Relaxed surfaces of Sc3Sb5O12 (I-43m)

Miller indices refer to the conventional cell with roughly a = 10.4 Å. A slab's termination, or an adsorbate's site, needn't be the most stable one. Unless it was free, the lattice is the bulk crystal's, which may come from another functional.

A (110) slab (48 O, 20 Sb and 12 Sc atoms), relaxed in r2SCAN with the first 40 atoms held:
80
Lattice="9.0313 0 0 -3.0104 8.5148 0 0 0 31.1561" pbc="T T F"
O 5.451 1.215 12.595
O -0.671 5.544 12.595
Sb 4.723 3.047 12.727
Sb 1.298 5.468 12.727
O 0.936 1.324 12.76
Sc 7.526 1.064 12.981
Sc -1.505 7.45 12.981
O 6.77 3.387 13.316
O 0.936 7.512 13.316
O 5.451 7.709 13.304
Sb 4.443 0.206 14.824
O 8.36 1.684 14.824
Sb 1.298 1.836 14.824
Sb -1.287 4.257 14.824
O 6.77 5.999 14.824
Sb 4.723 6.679 14.824
O -1.199 8.443 14.824
O 3.399 8.382 14.824
O 6.77 3.387 16.332
O 0.936 7.512 16.332
O 5.451 7.709 16.344
Sc 7.526 1.064 16.668
Sc -1.505 7.45 16.668
O 0.936 1.324 16.888
Sb 4.723 3.047 16.921
Sb 1.298 5.468 16.921
O 5.451 1.215 17.053
O -0.671 5.544 17.053
Sb 4.443 6.283 18.333
O 3.399 2.195 18.396
O 7.832 2.165 18.449
O 0.936 3.936 18.396
O -0.57 8.106 18.449
Sc 4.516 0 18.511
Sc -1.505 4.257 18.511
O 5.451 3.848 18.573
O 1.811 6.422 18.573
O 6.409 6.452 18.626
O 3.947 8.194 18.626
Sb 1.432 2.026 18.689
Sb 3.954 5.591 7.474
O 4.581 3.773 7.639
O 2.031 5.577 7.639
O 2.278 3.222 9.325
Sc 4.239 3.034 9.435
Sc 1.448 5.008 9.435
Sb 7.125 0.927 9.526
O 3.92 5.544 9.525
Sb -1.501 7.027 9.526
O 5.174 1.113 9.585
O -0.675 5.249 9.585
Sb 1.383 1.957 10.871
O 7.659 2.127 10.983
O 5.445 3.787 11.003
O 1.755 6.395 11.003
O 6.345 6.407 11
O -0.547 7.93 10.983
O 3.925 8.118 11
Sc 4.426 0.012 11.307
Sc -1.464 4.176 11.307
Sb 4.378 6.192 11.327
O 3.356 1.989 11.368
O 0.756 3.827 11.368
O 5.276 1.276 20.083
O -0.555 5.399 20.083
O 3.885 5.495 20.081
Sb 7.313 1.343 20.203
Sb -1.172 7.343 20.203
Sc 4.475 3.407 20.355
Sc 1.721 5.355 20.355
O 6.952 3.373 20.563
O 0.863 7.679 20.563
O 2.409 3.407 20.68
Sb 4.394 0.6 22.039
O 2.435 0.907 22.025
O 0.043 2.598 22.025
Sb -0.899 4.342 22.039
O 4.449 2.624 22.183
O 0.991 5.069 22.183
Sb 1.999 2.828 22.55

A (211) slab (72 O, 30 Sb and 18 Sc atoms), relaxed in r2SCAN with the first 40 atoms held:
120
Lattice="9.0313 0 0 0 14.7481 0 0 0 26.8137" pbc="T T F"
Sc 4.516 5.531 11.707
Sc 4.516 9.218 11.707
Sb 4.309 2.097 11.854
O 2.339 2.229 11.93
O 2.44 5.145 11.858
O 2.44 9.603 11.858
O 2.339 12.519 11.93
Sb 4.309 12.651 11.854
O 6.957 5.31 11.967
O 6.957 9.438 11.967
O 5.35 7.374 12.327
O 0.749 0 12.384
Sb 7.319 7.374 12.479
Sb 7.453 3.509 12.669
Sb 7.453 11.239 12.669
O 4.822 3.749 12.808
O 0.389 3.802 12.838
O 0.389 10.946 12.838
O 4.822 10.999 12.808
Sb 7.733 0 13.065
Sb 1.712 5.277 13.69
Sb 1.712 9.471 13.69
Sc 1.505 1.844 13.836
Sc 1.505 12.905 13.836
O 3.947 1.508 13.897
O 3.947 13.24 13.897
O 3.759 5.866 14.03
O 3.759 8.882 14.03
O 8.461 1.52 14.094
O 8.461 13.228 14.094
O 2.44 3.625 14.491
O 2.44 11.123 14.491
O 6.957 3.802 14.579
O 6.957 10.946 14.579
O 1.811 0 14.829
O 6.409 0 14.768
Sc 4.516 3.687 14.9
Sb 4.734 7.374 14.9
Sc 4.516 11.061 14.9
Sb 4.443 0 15.106
O 2.067 0 6.877
Sb 4.047 0 6.984
O 8.513 1.955 7.61
Sb 1.145 5.473 7.637
Sb 1.145 9.275 7.637
O 8.513 12.793 7.61
Sc 1.383 1.77 7.819
O 8.31 5.331 7.784
O 8.31 9.417 7.784
Sc 1.383 12.978 7.819
O 3.815 1.605 8.119
O 3.815 13.144 8.119
O 1.8 3.688 8.233
O 1.8 11.06 8.233
Sb 4.425 3.643 8.418
Sb 4.425 11.105 8.418
O 6.541 7.374 8.452
Sb 4.61 7.374 8.806
O 6.307 3.424 8.904
O 6.307 11.324 8.904
Sb 7.713 2.087 9.377
Sb 7.713 12.661 9.377
Sc 7.282 5.611 9.455
Sc 7.282 9.137 9.455
O 1.364 5.877 9.574
O 1.364 8.871 9.574
O 5.164 5.64 9.73
O 5.164 9.108 9.73
O 1.069 1.44 9.754
O 1.069 13.308 9.754
O 8.572 3.714 10.148
O 8.572 11.034 10.148
O 3.739 3.459 10.244
O 3.739 11.29 10.244
Sc 1.546 3.699 10.597
O 7.901 7.374 10.577
Sc 1.546 11.049 10.597
O 3.509 7.374 10.695
Sb 1.949 0 10.813
Sb 1.547 7.374 10.883
Sc 7.492 1.894 15.856
Sc 7.492 12.854 15.856
Sb 7.316 5.339 16.106
Sb 7.316 9.409 16.106
O 0.849 2.013 16.246
O 5.361 5.138 16.196
O 5.361 9.61 16.196
O 0.849 12.735 16.246
O 5.446 2.199 16.258
O 5.446 12.549 16.258
O 3.775 7.374 16.597
Sb 1.334 0 16.737
O 8.228 0 16.887
O 7.729 3.59 16.922
O 7.729 11.159 16.922
O 3.304 3.476 17.167
Sb 1.327 3.84 17.187
Sb 1.327 10.908 17.187
O 3.304 11.273 17.167
Sb 1.402 7.374 17.905
Sc 4.393 5.738 17.986
Sc 4.393 9.01 17.986
Sb 4.639 2.272 18.113
Sb 4.639 12.476 18.113
O 7.4 5.746 18.246
O 7.4 9.002 18.246
O 2.486 5.825 18.469
O 2.486 8.923 18.469
O 6.898 1.606 18.764
O 5.422 3.915 18.831
O 5.231 7.374 18.799
O 5.422 10.833 18.831
O 6.898 13.142 18.764
Sb 7.991 0 18.948
O 0.502 3.306 18.882
Sc 7.563 3.676 18.868
Sc 7.563 11.072 18.868
O 0.502 11.442 18.882
O 0.281 7.374 19.5
Sb 7.319 7.374 19.489

A (210) slab (120 O, 50 Sb and 30 Sc atoms), relaxed in r2SCAN with the first 86 atoms held:
200
Lattice="10.4285 0 0 0 23.3188 0 0 0 28.4347" pbc="T T F"
Sc 2.607 0 11.885
Sc 7.821 0 11.885
Sc 5.214 5.83 11.885
Sb 2.249 11.659 11.885
Sb 8.18 11.659 11.885
Sc 5.214 17.489 11.885
O 1.46 15.743 12.114
O 6.674 15.525 12.186
Sb 0 17.329 12.206
O 6.836 4.011 12.259
O 6.289 21.916 12.288
O 0.987 10.217 12.366
O 1.075 21.955 12.405
O 8.806 9.701 12.538
O 8.969 21.215 12.466
O 3.755 21.288 12.683
O 4.227 4.183 12.775
O 4.139 15.921 12.814
Sb 0 2.011 12.891
O 9.354 15.803 12.854
Sb 2.481 19.765 12.882
Sb 2.733 8.331 12.995
Sc 5.214 2.332 13.051
Sb 7.947 7.992 13.108
Sc 0 13.991 13.051
O 4.139 0.52 13.249
Sb 5.214 14.312 13.212
Sb 7.695 19.877 13.221
O 9.354 0.402 13.288
O 9.441 12.14 13.328
O 8.969 18.354 13.419
O 3.592 6.622 13.565
O 3.755 18.427 13.637
O 6.201 6.106 13.737
O 6.289 17.687 13.697
O 1.622 12.312 13.844
O 1.075 17.726 13.815
O 1.46 0.798 13.916
Sb 5.214 22.313 13.897
O 6.674 0.58 13.989
Sb 2.966 4.664 14.217
Sb 7.463 4.664 14.217
Sc 0 10.493 14.217
Sc 2.607 16.323 14.217
Sc 7.821 16.323 14.217
Sc 0 22.153 14.217
O 6.674 8.747 14.446
O 1.46 8.529 14.518
Sb 5.214 10.333 14.538
O 1.075 14.92 14.62
O 1.622 20.334 14.591
O 6.201 3.222 14.698
O 6.289 14.959 14.737
O 3.755 14.22 14.797
O 3.592 2.706 14.87
O 8.969 14.292 15.015
O 9.354 8.925 15.146
O 9.441 20.506 15.107
O 4.139 8.808 15.185
Sb 7.695 12.769 15.214
Sb 5.214 18.334 15.223
Sb 7.947 1.335 15.327
Sb 2.733 0.997 15.44
Sc 5.214 6.996 15.383
Sc 0 18.655 15.383
Sb 0 7.316 15.544
Sb 2.481 12.882 15.552
O 4.139 16.725 15.62
O 9.354 16.843 15.581
O 4.227 5.145 15.66
O 3.755 11.358 15.751
O 8.806 22.945 15.896
O 1.075 10.691 16.029
O 8.969 11.431 15.969
O 6.289 10.731 16.147
O 0.987 22.429 16.068
O 6.836 5.317 16.176
Sb 0 15.318 16.228
O 6.674 17.121 16.248
O 1.46 16.903 16.321
Sc 5.214 3.498 16.549
Sc 2.607 9.328 16.549
Sc 7.821 9.328 16.549
Sc 5.214 15.157 16.549
Sb 2.249 20.987 16.549
Sb 8.18 20.987 16.549
Sb 9.754 7.439 7.484
O 8.677 5.932 8.164
O 0.828 6.441 8.244
Sb 5.045 5.064 8.325
O 2.528 19.996 8.338
Sb 2.188 10.162 8.36
Sb 2.655 21.986 8.518
O 4.448 3.213 8.755
O 3.977 9.719 8.819
O 9.248 2.833 8.856
O 1.345 2.853 8.966
Sc 10.26 4.56 8.951
O 3.31 5.493 9.034
O 6.241 7.952 8.953
O 9.147 8.532 9
O 5.736 19.83 9.093
O 2.621 16.871 9.35
O 0.942 22.677 9.266
O 0.617 14.715 9.397
Sb 5.495 1.006 9.53
O 1.459 8.861 9.618
O 1.695 11.621 9.638
Sb 7.174 18.741 9.556
Sc 10.321 1.393 9.669
Sc 7.727 6.899 9.787
Sc 0.044 12.867 9.841
Sb 2.266 18.748 9.848
O 5.795 22.447 9.755
Sc 2.134 6.849 9.864
O 6.041 5.398 10.018
Sb 2.908 3.207 10.066
Sb 5.217 8.922 10.247
O 6.329 17.039 10.166
O 3.614 1.184 10.334
Sb 2.288 15.175 10.294
O 9.387 11.182 10.407
O 3.184 21.755 10.369
O 9.131 22.959 10.407
Sb 7.642 3.362 10.487
O 8.919 4.918 10.621
O 1.044 5.201 10.554
Sc 10.164 9.172 10.714
Sc 5.089 20.93 10.742
Sb 10.34 21.456 10.771
O 4.017 7.406 10.857
Sb 8.078 15.554 10.852
O 3.962 18.849 10.925
O 8.778 13.686 11.097
O 9.347 7.354 11.189
O 1.101 1.366 11.38
O 6.217 1.382 11.397
O 8.95 2.062 11.366
O 1.002 13.14 11.537
O 6.784 19.271 11.523
O 6.691 7.599 11.606
O 1.375 7.389 11.879
Sb 10.321 5.831 12.008
Sb 10.321 3.497 16.426
O 1.375 1.938 16.555
O 6.691 1.728 16.828
O 6.784 13.375 16.912
O 1.002 19.507 16.898
O 6.217 7.945 17.038
O 8.95 7.265 17.069
O 1.101 7.961 17.054
O 9.347 1.974 17.246
O 8.778 18.96 17.338
O 3.962 13.798 17.51
O 4.017 1.922 17.578
Sb 8.078 17.093 17.582
Sc 10.164 0.156 17.72
Sb 10.34 11.19 17.663
Sc 5.089 11.717 17.693
O 8.919 4.41 17.814
O 1.044 4.127 17.881
Sb 7.642 5.966 17.948
O 9.131 9.687 18.027
O 9.387 21.465 18.028
O 3.614 8.143 18.1
O 3.184 10.891 18.066
Sb 2.288 17.471 18.141
Sb 5.217 0.406 18.187
O 6.329 15.608 18.268
O 6.041 3.929 18.417
Sb 2.908 6.121 18.368
Sc 7.727 2.429 18.648
Sc 2.134 2.478 18.57
Sb 2.266 13.899 18.587
Sc 0.044 19.779 18.594
O 5.795 10.199 18.68
O 1.459 0.466 18.817
Sc 10.321 7.935 18.766
O 1.695 21.025 18.796
Sb 5.495 8.321 18.905
Sb 7.174 13.905 18.879
O 0.617 17.931 19.038
O 2.621 15.775 19.085
O 0.942 9.969 19.168
O 5.736 12.816 19.341
O 9.147 0.795 19.435
O 3.31 3.835 19.401
O 6.241 1.375 19.482
Sc 10.26 4.768 19.484
O 1.345 6.474 19.469
O 9.248 6.494 19.579
O 3.977 22.927 19.615
O 4.448 6.115 19.68
Sb 2.655 10.66 19.916
Sb 5.045 4.264 20.11
O 2.528 12.65 20.097
Sb 2.188 22.484 20.075
O 0.828 2.887 20.19
O 8.677 3.395 20.271
Sb 9.754 1.888 20.95

A (321) slab (96 O, 40 Sb and 24 Sc atoms), relaxed in r2SCAN with the first 60 atoms held:
160
Lattice="9.0313 0 0 -3.0104 22.5281 0 0 0 26.0485" pbc="T T F"
O 1.811 9.709 10.981
O 6.409 9.755 11.021
O 0.936 4.341 11.057
O 8.461 2.15 11.241
O 5.451 4.292 11.249
O 2.339 13.36 11.194
O 3.947 15.455 11.231
O -0.57 15.637 11.155
O 3.947 1.959 11.294
Sb 4.309 13.331 11.343
Sc 1.505 2.011 11.631
O 0.936 7.302 11.627
Sc 7.526 7.643 11.631
Sb 1.298 18.631 11.727
O 5.451 7.277 11.823
O -0.671 18.487 11.776
Sb -1.298 11.043 12.136
O 3.399 5.657 12.197
O 7.832 5.646 12.257
Sb 4.443 17.091 12.26
O 1.811 16.828 12.351
O 6.409 16.771 12.371
Sb 4.309 0.221 12.519
Sb 1.432 5.593 12.53
O 2.339 0.336 12.619
O -0.57 9.269 12.611
O 0.749 11.557 12.581
O -2.262 20.59 12.644
O 3.947 9.426 12.731
Sb -1.298 15.161 12.928
Sc 4.516 3.621 13.024
Sc 1.505 9.253 13.024
O 2.44 3.214 13.1
O 6.957 3.355 13.238
O 0.749 14.519 13.151
Sb 4.723 20.461 13.312
Sb 7.453 1.454 13.586
Sc 4.516 7.241 13.721
Sb 1.724 12.873 13.721
Sc -1.505 18.505 13.721
O 0.389 1.709 13.808
O 4.822 1.663 13.768
O 0.936 18.823 13.844
O 2.44 7.591 13.942
O 5.35 5.314 13.981
O 6.957 7.409 14.018
O -0.57 16.632 14.028
O 5.451 18.774 14.036
Sb 7.319 5.285 14.13
O 3.947 16.442 14.081
Sc 1.505 16.494 14.418
O 0.936 21.785 14.414
Sc -1.505 22.126 14.418
Sb 4.309 10.585 14.514
O 2.339 10.441 14.563
O 5.451 21.76 14.61
Sb 1.712 2.997 14.923
Sb 7.453 9.045 15.047
O -1.199 20.128 15.044
O 3.399 20.139 14.984
O 5.731 19.219 7.359
O -0.83 21.575 7.364
Sb 1.136 21.591 7.445
O 7.063 8.647 7.514
Sb 1.517 13.933 7.713
Sc -1.488 19.598 7.925
Sb 1.328 17.656 8.089
Sb 7.713 7.02 8.219
O 2.543 12.386 8.246
O 3.477 17.613 8.228
O 1.003 19.788 8.229
O 6.658 12.242 8.321
O 8.564 0.822 8.358
Sc 4.54 11.884 8.517
O -0.798 17.84 8.478
Sc 1.428 0.62 8.587
O 1.006 10.142 8.599
O 5.175 10.088 8.666
O 3.848 0.459 8.863
Sc 7.171 10.164 8.882
O 2.41 15.241 8.873
Sb 4.582 19.129 8.908
O 6.619 15.435 9.04
O 8.251 4.111 9.075
Sb 1.103 4.309 9.071
O 0.21 13.657 9.171
Sc 4.489 15.835 9.172
Sb 4.472 2.358 9.449
O 1.801 2.459 9.386
O 4.718 13.742 9.449
Sb 1.376 8.461 9.536
O -0.644 8.248 9.733
Sb -1.801 13.614 9.652
O -2.223 20.046 9.705
O 6.35 2.044 9.788
O 6.63 6.381 9.765
O 5.437 17.584 9.864
O 1.294 17.362 10.016
Sb 7.728 0.631 10.104
Sc 1.4 11.529 10.056
Sc -1.608 17.106 10.174
O -0.64 11.269 10.309
O 1.049 0.131 10.478
Sb 4.687 6.004 10.521
O 3.966 11.419 10.503
Sb 4.441 9.44 10.736
Sc 7.481 3.981 10.953
Sc 1.506 15.294 10.961
Sb -1.128 20.891 11.08
O 0.36 8.721 14.99
O 4.756 8.732 15.125
Sb 4.359 14.627 15.138
Sb 1.473 20.025 15.27
O 3.849 3.448 15.388
O 0.762 12.562 15.431
O 2.416 14.823 15.425
O 6.892 1.421 15.507
O 2.331 1.25 15.612
Sc 4.582 1.454 15.828
Sb 1.549 7.204 15.756
O 2.294 17.838 15.912
Sc 4.453 18.136 15.934
O -1.964 17.81 16.026
O 4.931 16.129 16.247
O 3.502 6.348 16.428
Sb -1.37 12.267 16.435
Sc 1.602 10.705 16.479
Sb -1.567 15.825 16.6
Sc 5.008 21.826 16.604
O 3.932 10.667 16.678
O 0.438 16.113 16.718
O 6.966 8.365 16.848
O 5.431 19.827 16.836
O -1.949 21.917 16.763
O 2.189 8.666 16.935
Sb -1.668 19.588 16.923
Sb 7.389 2.731 16.974
O -0.347 10.666 17.009
Sc 4.217 8.469 17.079
Sc 1.359 14.035 17.101
Sb 3.865 4.43 17.183
O 4.61 13.743 17.167
O 3.785 0.194 17.351
O 5.517 2.418 17.389
O 8.565 1.268 17.542
O 2.302 3.23 17.515
O -0.565 13.632 17.564
Sb 1.759 1.056 17.739
O 2.207 12.286 17.682
O 3.334 21.757 17.677
O 6.357 11.38 17.809
Sb 1.872 17.25 17.869
O 3.897 17.666 17.968
Sb 4.202 12.037 18.145
Sb 1.619 21.172 18.138
Sc 4.663 15.784 18.165
O 2.513 15.413 18.27
O 6.636 16.056 18.344
Sb 7.008 9.565 18.475
O 5.132 8.992 18.696

A (321) slab (96 O, 40 Sb and 24 Sc atoms), relaxed in r2SCAN with the first 61 atoms held:
160
Lattice="9.0313 0 0 -3.0104 22.5281 0 0 0 26.1732" pbc="T T F"
Sb 1.712 14.025 11.03
Sb 1.432 17.545 11.304
Sc 1.505 0.805 11.439
Sb 7.744 6.437 11.439
Sc 4.516 12.069 11.439
O -1.199 17.755 11.486
O 3.399 17.801 11.526
O 6.957 12.387 11.562
O 3.947 0.972 11.736
O 8.461 1.154 11.66
O 5.451 10.195 11.746
O -0.671 21.405 11.699
O 0.936 10.005 11.799
O 2.44 12.337 11.754
Sb 1.298 21.377 11.848
Sc 7.526 10.057 12.136
O 6.957 15.348 12.132
Sc 4.516 15.689 12.136
Sb 1.298 4.149 12.232
O 8.36 4.005 12.281
O 2.44 15.323 12.328
Sb 4.723 19.089 12.641
O 0.389 13.703 12.702
Sb 4.443 2.608 12.765
O 4.822 13.691 12.762
O 1.811 2.346 12.856
O 6.409 2.288 12.876
Sb 1.298 8.267 13.024
Sb -1.578 13.639 13.035
O 6.77 6.108 13.149
O -0.671 8.382 13.124
O 5.451 17.315 13.116
O -2.262 19.603 13.086
O 0.936 17.472 13.236
Sb 7.733 0.679 13.434
Sc 1.505 11.666 13.529
Sc -1.505 17.298 13.529
O -0.57 11.259 13.605
O 0.749 0.036 13.656
O 3.947 11.401 13.743
Sb 4.723 5.979 13.817
Sb 4.443 9.499 14.091
Sc 7.526 4.023 14.226
Sc 1.505 15.287 14.226
Sb -1.287 20.919 14.226
O 0.936 4.341 14.35
O 1.811 9.709 14.273
O 6.409 9.755 14.313
O -0.57 15.637 14.447
O 8.461 2.15 14.533
O 5.451 4.292 14.541
O 2.339 13.36 14.486
O 3.947 15.455 14.523
O 3.947 1.959 14.586
Sb 4.309 13.331 14.635
Sc 1.505 2.011 14.923
O 0.936 7.302 14.92
Sc 7.526 7.643 14.923
Sb 1.298 18.631 15.019
O 5.451 7.277 15.115
O -0.671 18.487 15.069
Sb 7.067 1.725 7.134
O 3.618 12.282 7.618
O 2.695 15.119 7.734
O 8.17 0.225 7.763
O 5.455 1.088 7.928
O 5.542 4.79 7.945
Sb 0.919 7.068 7.935
O 7.98 7.083 7.9
O 6.748 10.663 7.872
Sb -1.141 21.896 7.866
O 0.235 20.55 8.041
Sb 1.42 16.503 8.067
Sc 7.422 5.039 8.327
Sc 4.725 10.772 8.254
Sb 4.257 14.001 8.313
O 7.786 2.997 8.533
Sb 1.373 3.115 8.533
O 0.689 5.161 8.607
O 2.602 17.971 8.626
O 3.933 20.13 8.606
Sc 7.225 8.916 8.811
O 5.212 8.8 8.857
Sc 1.869 20.021 8.926
O 3.291 3.223 9.058
O -2.333 18.158 9.211
O -2.312 21.056 9.241
O 2.336 0.7 9.305
O 0.788 8.521 9.267
Sb 4.785 21.677 9.422
Sc 4.353 1.273 9.542
Sb 7.367 12.138 9.473
Sc 4.68 18.21 9.489
O 5.413 12.094 9.563
Sb 4.691 4.555 9.692
O 3.392 10.195 9.994
Sb 1.398 10.441 9.966
O 1.927 21.799 10
O -1.119 10.347 10.122
O 5.555 2.813 10.245
O 6.906 5.059 10.242
O 3.688 13.932 10.212
Sb -1.853 16.36 10.184
O 5.19 16.338 10.256
O 0.8 2.824 10.362
O 6.724 8.011 10.758
Sb 4.632 8.62 10.778
O 0.994 19.452 10.751
Sc -1.632 19.606 10.802
O 5.343 19.581 10.847
Sc 7.565 2.835 10.863
O 3.327 5.201 15.104
O 1.822 16.829 15.431
O 7.768 5.631 15.503
Sb -1.308 11.148 15.471
O 0.646 11.76 15.717
O 6.373 16.755 15.725
O 2.298 0.351 15.834
Sb 4.377 17.027 15.802
Sb 4.314 0.159 15.922
Sb 1.607 5.649 15.944
O -2.242 20.509 15.855
O 4.185 9.53 16.04
O -0.7 9.323 16.055
Sc 4.546 3.534 16.225
O 6.849 3.346 16.383
Sc 1.651 8.83 16.406
Sb -1.188 15.219 16.363
O 0.817 14.721 16.534
Sb 7.43 1.488 16.638
O 2.571 3.051 16.646
O 2.816 7.248 16.678
O 5.011 1.624 17.03
O 0.194 2.183 17.018
Sc -1.711 18.489 16.951
Sb 4.513 20.444 16.979
Sc 4.75 7.348 17.096
O 1.397 18.57 17.144
O 6.953 7.415 17.205
O 5.228 5.288 17.328
O 3.57 16.165 17.348
Sb 7.223 5.333 17.394
Sc 1.569 16.397 17.354
O 0.736 21.479 17.409
O -0.61 16.741 17.475
O 5.399 18.786 17.465
O 2.337 10.527 17.589
Sb 1.106 12.173 17.59
Sc -1.452 21.721 17.578
Sb 4.323 10.507 17.782
O 5.533 21.909 17.774
O 0.648 8.195 17.995
O -0.449 11.133 18.096
Sb -1.031 9.056 18.183
O -0.95 19.826 18.221
O 3.124 20.468 18.333
Sb 1.631 2.603 18.354
O 4.611 8.791 18.524
Sb 1.197 19.952 18.576
O 2.006 0.793 18.703

A (321) slab (96 O, 40 Sb and 24 Sc atoms), relaxed in r2SCAN with the first 61 atoms held:
160
Lattice="9.0313 0 0 -3.0104 22.5281 0 0 0 26.1732" pbc="T T F"
Sb 1.712 14.025 11.03
Sb 1.432 17.545 11.304
Sc 1.505 0.805 11.439
Sb 7.744 6.437 11.439
Sc 4.516 12.069 11.439
O -1.199 17.755 11.486
O 3.399 17.801 11.526
O 6.957 12.387 11.562
O 3.947 0.972 11.736
O 8.461 1.154 11.66
O 5.451 10.195 11.746
O -0.671 21.405 11.699
O 0.936 10.005 11.799
O 2.44 12.337 11.754
Sb 1.298 21.377 11.848
Sc 7.526 10.057 12.136
O 6.957 15.348 12.132
Sc 4.516 15.689 12.136
Sb 1.298 4.149 12.232
O 8.36 4.005 12.281
O 2.44 15.323 12.328
Sb 4.723 19.089 12.641
O 0.389 13.703 12.702
Sb 4.443 2.608 12.765
O 4.822 13.691 12.762
O 1.811 2.346 12.856
O 6.409 2.288 12.876
Sb 1.298 8.267 13.024
Sb -1.578 13.639 13.035
O 6.77 6.108 13.149
O -0.671 8.382 13.124
O 5.451 17.315 13.116
O -2.262 19.603 13.086
O 0.936 17.472 13.236
Sb 7.733 0.679 13.434
Sc 1.505 11.666 13.529
Sc -1.505 17.298 13.529
O -0.57 11.259 13.605
O 0.749 0.036 13.656
O 3.947 11.401 13.743
Sb 4.723 5.979 13.817
Sb 4.443 9.499 14.091
Sc 7.526 4.023 14.226
Sc 1.505 15.287 14.226
Sb -1.287 20.919 14.226
O 0.936 4.341 14.35
O 1.811 9.709 14.273
O 6.409 9.755 14.313
O -0.57 15.637 14.447
O 8.461 2.15 14.533
O 5.451 4.292 14.541
O 2.339 13.36 14.486
O 3.947 15.455 14.523
O 3.947 1.959 14.586
Sb 4.309 13.331 14.635
Sc 1.505 2.011 14.923
O 0.936 7.302 14.92
Sc 7.526 7.643 14.923
Sb 1.298 18.631 15.019
O 5.451 7.277 15.115
O -0.671 18.487 15.069
Sb 7.068 1.728 7.133
O 3.598 12.28 7.63
O 8.169 0.226 7.759
O 2.612 15.082 7.789
O 5.455 1.092 7.927
O 5.546 4.791 7.944
Sb 0.924 7.072 7.936
O 7.984 7.088 7.905
O 6.742 10.661 7.869
Sb 1.413 16.568 7.934
Sb -1.138 21.895 7.867
O 0.235 20.548 8.047
Sc 7.426 5.041 8.326
Sc 4.72 10.777 8.258
Sb 4.22 14.012 8.313
O 7.789 2.998 8.534
Sb 1.374 3.117 8.534
O 0.691 5.163 8.606
O 2.602 17.976 8.626
O 3.934 20.133 8.607
Sc 7.216 8.917 8.808
O 5.205 8.802 8.857
Sc 1.872 20.022 8.932
O 3.293 3.226 9.058
O -2.335 18.162 9.213
O -2.311 21.059 9.24
O 2.337 0.701 9.306
O 0.809 8.515 9.274
Sb 4.786 21.68 9.421
Sc 4.355 1.273 9.543
Sb 7.367 12.139 9.473
Sc 4.676 18.208 9.494
O 5.414 12.099 9.561
Sb 4.694 4.556 9.69
O 3.395 10.201 10
Sb 1.4 10.441 9.966
O 1.931 21.804 10.003
O -1.122 10.343 10.12
O 5.556 2.814 10.246
O 6.909 5.057 10.241
O 3.695 13.931 10.222
Sb -1.848 16.362 10.179
O 5.192 16.341 10.257
O 0.801 2.825 10.363
O 6.721 8.007 10.756
Sb 4.629 8.621 10.779
O 0.999 19.461 10.76
Sc -1.632 19.602 10.797
O 5.343 19.584 10.849
Sc 7.566 2.835 10.861
O 3.328 5.199 15.108
O 1.83 16.831 15.432
O 7.769 5.632 15.504
Sb -1.309 11.146 15.469
O 0.644 11.759 15.721
O 6.375 16.752 15.728
O 2.299 0.351 15.837
Sb 4.382 17.022 15.803
Sb 4.315 0.162 15.921
Sb 1.606 5.65 15.944
O -2.248 20.512 15.855
O 4.19 9.53 16.041
O -0.698 9.322 16.057
Sc 4.544 3.542 16.224
O 6.848 3.349 16.379
Sc 1.647 8.831 16.406
Sb -1.182 15.213 16.361
O 0.822 14.722 16.53
Sb 7.424 1.497 16.641
O 2.569 3.047 16.645
O 2.815 7.25 16.677
O 5.019 1.627 17.026
O 0.19 2.183 17.026
Sc -1.697 18.479 16.956
Sb 4.541 20.432 16.992
Sc 4.748 7.351 17.096
O 1.391 18.568 17.145
O 6.951 7.415 17.205
O 5.227 5.289 17.328
O 3.576 16.165 17.349
Sb 7.223 5.339 17.395
Sc 1.573 16.395 17.353
O 0.744 21.486 17.415
O -0.606 16.734 17.477
O 5.411 18.765 17.469
O 2.338 10.525 17.589
Sb 1.106 12.169 17.593
Sc -1.443 21.722 17.581
Sb 4.325 10.507 17.783
O 5.548 21.885 17.804
O 0.646 8.194 17.997
O -0.446 11.129 18.106
Sb -1.031 9.059 18.187
O -0.943 19.824 18.224
O 3.126 20.458 18.316
Sb 1.631 2.605 18.357
O 4.612 8.791 18.526
Sb 1.197 19.951 18.574
O 2.008 0.795 18.706
